Relaxed surfaces of Sr2Zn8Cu3Al6 (R-3m)

Miller indices refer to the conventional cell with roughly a = 9.0 Å, c = 13.1 Å. A slab's termination, or an adsorbate's site, needn't be the most stable one. Unless it was free, the lattice is the bulk crystal's, which may come from another functional.

A (10-11) slab (24 Al, 12 Cu, 8 Sr and 32 Zn atoms), relaxed in PBEsol:
76
Lattice="6.7856 0 0 1.5823 13.4786 0 0 0 28.8049" pbc="T T F"
Cu 1.166 7.072 8.141
Sr 6.316 11.671 8.549
Sr 5.537 4.911 8.563
Al 5.951 8.24 8.738
Al 2.878 11.751 8.732
Al 5.201 1.473 8.752
Al 2.069 4.939 8.755
Zn 1.682 9.3 9.005
Zn 2.552 0.541 9.085
Zn 0.824 2.436 9.123
Zn 3.407 7.316 9.057
Al 3.291 2.927 10.002
Al 4.135 9.715 10.031
Zn 8.323 13.436 10.361
Zn 7.483 6.66 10.539
Zn 5.856 2.7 11.041
Zn 3.341 5.539 11.024
Zn 6.695 9.418 11.012
Cu 2.043 10.835 11.05
Zn 4.161 12.255 11.032
Cu 4.218 0.76 11.076
Cu 1.249 4.089 11.091
Cu 4.991 7.513 11.071
Zn 1.671 1.48 11.681
Zn 2.474 8.245 11.659
Al 5.868 5.23 12.001
Al 6.694 11.981 11.963
Zn 5.867 0.917 12.975
Zn 1.597 5.712 13.001
Zn 6.643 7.669 12.997
Zn 2.393 12.448 12.973
Al 7.158 3.25 13.332
Al 4.062 6.745 13.329
Al 1.176 9.998 13.314
Al 4.863 13.467 13.319
Sr 3.675 3.268 13.355
Sr 4.477 10.019 13.371
Cu 1.188 1.048 14.39
Cu 1.977 7.802 14.415
Sr 7.055 12.31 15.434
Al 5.889 2.105 15.476
Al 2.792 5.6 15.473
Sr 6.275 5.583 15.45
Al 6.669 8.862 15.486
Al 3.57 12.331 15.491
Zn 3.307 1.181 15.808
Zn 1.567 3.139 15.804
Zn 4.083 7.934 15.83
Zn 2.353 9.881 15.832
Al 4.082 3.62 16.804
Al 4.838 10.348 16.842
Zn 0.691 0.605 17.146
Zn 1.494 7.37 17.124
Cu 4.959 1.338 17.734
Cu 1.916 4.761 17.714
Cu 5.732 8.091 17.729
Zn 6.609 3.312 17.781
Zn 4.094 6.15 17.764
Zn 7.372 10.074 17.773
Cu 2.703 11.494 17.755
Zn 4.837 12.911 17.793
Zn 2.467 2.191 18.266
Zn 3.209 8.893 18.444
Al 6.659 5.923 18.803
Al 7.398 12.614 18.774
Zn 6.543 1.535 19.748
Zn 2.34 6.414 19.682
Zn 7.398 8.31 19.72
Zn 3.065 13.029 19.8
Al 3.999 0.611 20.067
Al 1.096 3.912 20.05
Al 4.749 7.378 20.052
Al 1.869 10.578 20.073
Sr 4.413 3.94 20.242
Sr 5.217 10.658 20.255
Cu 1.999 1.779 20.664

A (10-11) slab (12 Al, 6 Cu, 4 Sr and 16 Zn atoms), relaxed in PBEsol with the first 13 atoms held:
38
Lattice="6.7856 0 0 -0.7911 6.7393 0 0 0 27.7524" pbc="T T F"
Zn 5.152 1.453 11.726
Al 0.891 5.243 12.013
Zn 0.928 0.906 12.974
Zn 5.203 5.712 12.974
Al -0.357 3.245 13.339
Sr 3.125 3.256 13.35
Al 2.73 6.716 13.339
Cu 5.599 1.056 14.402
Al 0.891 2.135 15.465
Sr 0.496 5.594 15.455
Al 3.978 5.606 15.465
Zn 3.484 1.206 15.831
Zn 5.203 3.138 15.831
Cu 6.422 0.324 8.128
Sr 1.252 4.922 8.555
Al 1.639 1.49 8.737
Al 4.706 4.937 8.737
Zn 4.188 0.56 9.072
Zn 5.926 2.514 9.072
Al 3.462 2.956 10.052
Zn -0.692 6.651 10.517
Zn 0.918 2.682 11.026
Zn 3.438 5.515 11.026
Cu 2.6 0.751 11.069
Cu 5.552 4.069 11.069
Al 2.72 3.616 16.82
Zn 6.053 0.652 17.11
Cu 1.817 1.362 17.712
Cu 4.854 4.775 17.712
Zn 0.186 3.359 17.764
Zn 2.68 6.163 17.764
Zn 4.338 2.177 18.431
Al 0.085 5.96 18.81
Zn 0.138 1.6 19.704
Zn 4.421 6.416 19.704
Al 2.802 0.671 20.032
Al 5.654 3.878 20.032
Sr 2.319 3.973 20.221

A (0001) slab (18 Al, 9 Cu, 6 Sr and 24 Zn atoms), relaxed in PBEsol with the first 19 atoms held:
57
Lattice="9.0195 0 0 -4.5098 7.8111 0 0 0 27.2634" pbc="T T F"
Sr 0 5.207 12.051
Zn 2.587 0 12.176
Zn 6.433 0 12.176
Zn -1.293 2.24 12.176
Zn 1.293 2.24 12.176
Zn -3.216 5.571 12.176
Zn 3.216 5.571 12.176
Sr 4.51 2.604 12.302
Zn 0 0 13.49
Al -2.187 3.945 14.181
Al 2.187 3.945 14.181
Al 0 7.733 14.181
Cu 0 2.604 14.351
Cu -2.255 6.509 14.351
Cu 2.255 6.509 14.351
Al 2.187 1.263 14.522
Al 6.832 1.263 14.522
Al 4.51 5.286 14.522
Zn 0 5.207 15.213
Sr 0 0 7.488
Sr 0 5.207 7.716
Zn 3.245 0.434 7.793
Zn 5.774 0.434 7.793
Zn 1.998 2.594 7.793
Zn 7.021 2.594 7.793
Zn 3.263 4.784 7.793
Zn 5.757 4.784 7.793
Zn 4.51 2.604 9.116
Al 0 2.511 9.723
Al -2.335 6.556 9.723
Al 2.335 6.556 9.723
Cu 2.265 1.308 10.063
Cu 6.755 1.308 10.063
Cu 4.51 5.196 10.063
Al 4.51 0.05 10.162
Al 2.298 3.88 10.162
Al 6.721 3.88 10.162
Zn 0 0 10.8
Sr 4.51 2.604 16.366
Zn -1.294 2.951 16.534
Zn 1.294 2.951 16.534
Zn -2.601 5.215 16.534
Zn 2.601 5.215 16.534
Zn -1.307 7.456 16.534
Zn 1.307 7.456 16.534
Sr 0 0 16.725
Cu 4.51 0.039 18.677
Al 2.332 1.347 18.677
Al 6.687 1.347 18.677
Cu 2.288 3.886 18.677
Cu 6.731 3.886 18.677
Al 4.51 5.118 18.677
Zn 0 5.207 18.725
Al 0 2.652 18.883
Al -2.213 6.485 18.883
Al 2.213 6.485 18.883
Zn 4.51 2.604 19.325

A (11-20) slab (18 Al, 9 Cu, 6 Sr and 24 Zn atoms), relaxed in PBEsol with the first 19 atoms held:
57
Lattice="6.7856 0 0 1.5823 10.0161 0 0 0 27.6359" pbc="T T F"
Zn 5.066 1.436 12.21
Zn 3.301 8.58 12.21
Zn 0.791 5.008 12.839
Al 2.473 0.991 13.103
Al 5.895 9.025 13.103
Cu 0.396 2.504 13.171
Al 5.104 4.017 13.239
Al 3.264 5.999 13.239
Cu 1.187 7.512 13.171
Zn 0 0 13.503
Zn 2.51 3.572 14.133
Zn 5.858 6.444 14.133
Al 1.225 1.588 15.426
Sr 4.707 1.573 15.426
Zn 6.734 4 15.426
Cu 4.184 5.008 15.426
Zn 1.633 6.016 15.426
Sr 3.661 8.443 15.426
Al 7.143 8.428 15.426
Zn 2.674 3.426 7.977
Zn 5.694 6.59 7.977
Zn 0 0 8.522
Al 5.188 4.036 8.465
Al 3.18 5.98 8.465
Al 2.417 0.946 8.681
Al 5.95 9.07 8.681
Cu 0.482 2.494 8.788
Zn 0.791 5.008 8.782
Cu 7.886 7.522 8.788
Zn 4.965 1.534 9.408
Zn 3.403 8.482 9.408
Cu 3.393 0 10.867
Al 6.344 3.418 10.901
Al 2.024 6.598 10.901
Zn 0.863 1.006 10.983
Sr 2.886 3.445 10.974
Sr 5.482 6.571 10.974
Zn 7.505 9.01 10.983
Zn 2.527 3.589 16.758
Zn 5.841 6.427 16.758
Zn 0 0 17.275
Cu 7.157 2.532 17.597
Cu 1.211 7.484 17.597
Al 2.522 1.051 17.732
Al 5.103 4.005 17.687
Al 3.265 6.011 17.687
Al 5.846 8.965 17.732
Zn 0.791 5.008 18.151
Zn 5.135 1.404 18.775
Zn 3.233 8.612 18.775
Cu 3.393 0 19.774
Zn 0.861 0.977 19.767
Zn 7.507 9.039 19.767
Al 6.399 3.345 20.001
Al 1.969 6.671 20.001
Sr 2.897 3.426 20.115
Sr 5.471 6.59 20.115

A (01-12) slab (18 Al, 9 Cu, 6 Sr and 24 Zn atoms), relaxed in PBEsol with the first 19 atoms held:
57
Lattice="6.7856 0 0 0 9.0195 0 0 0 29.4333" pbc="T T F"
Al 3.521 2.323 12.708
Zn 5.152 4.51 12.725
Al 3.521 6.697 12.708
Zn 0.928 3.216 13.154
Zn 0.928 5.803 13.154
Sr 1.288 0 13.29
Al 4.769 0 13.306
Cu 5.599 2.255 14.221
Cu 5.599 6.765 14.221
Al 6.428 4.51 15.137
Sr 3.125 4.51 15.152
Zn 3.484 1.293 15.289
Zn 3.484 7.726 15.289
Zn 6.046 0 15.717
Al 0.891 2.187 15.734
Al 0.891 6.832 15.734
Cu 1.811 0 16.725
Zn 5.203 2.587 16.725
Zn 5.203 6.433 16.725
Al 4.245 2.072 7.778
Al 4.245 6.947 7.778
Zn 6.016 0 7.916
Sr 1.995 4.51 8.07
Zn 1.744 1.292 8.158
Al 5.345 4.51 8.211
Zn 1.744 7.727 8.158
Cu 6.355 2.278 9.13
Cu 6.355 6.742 9.13
Al 0.474 0 10.179
Sr 3.926 0 10.216
Zn 4.24 3.223 10.276
Zn 4.24 5.796 10.276
Zn 6.777 4.51 10.619
Al 1.67 2.386 10.66
Al 1.67 6.634 10.66
Zn 6.005 1.924 11.704
Zn 6.005 7.095 11.704
Cu 2.596 4.51 11.756
Zn 4.401 0 17.816
Al 2.715 2.159 17.774
Al 2.715 6.86 17.774
Zn 0.153 1.286 18.204
Zn 0.153 7.733 18.204
Sr 0.472 4.51 18.272
Al 3.939 4.51 18.358
Cu 4.818 2.249 19.139
Cu 4.818 6.771 19.139
Sr 2.406 0 20.327
Al 5.729 0 20.375
Zn 2.714 3.206 20.465
Zn 2.714 5.814 20.465
Al 0.187 2.305 20.71
Al 0.187 6.715 20.71
Zn 5.155 4.51 20.78
Cu 0.805 4.51 21.291
Zn 4.583 2.043 21.64
Zn 4.583 6.977 21.64
